Relaxed crystal structures

HgIn4Te3 (I-42m), relaxed in r2SCAN+rVV10:
{"group": "I-42m", "cell": {"a": 6.686, "c": 13.352}, "sites": [["Hg", "2a", 0, 0, 0], ["Te", "2b", 0, 0, 0.5], ["Te", "4d", 0, 0.5, 0.25], ["In", "8i", 0.2328, 0.2328, 0.1157]]}

In2SbP (P-4m2), relaxed in r2SCAN+rVV10:
{"group": "P-4m2", "cell": {"a": 4.389, "c": 12.377}, "sites": [["In", "1a", 0, 0, 0], ["In", "1d", 0, 0, 0.5], ["In", "2f", 0.5, 0.5, 0.2761], ["P", "2g", 0, 0.5, 0.3885], ["Sb", "2g", 0, 0.5, 0.8622]]}
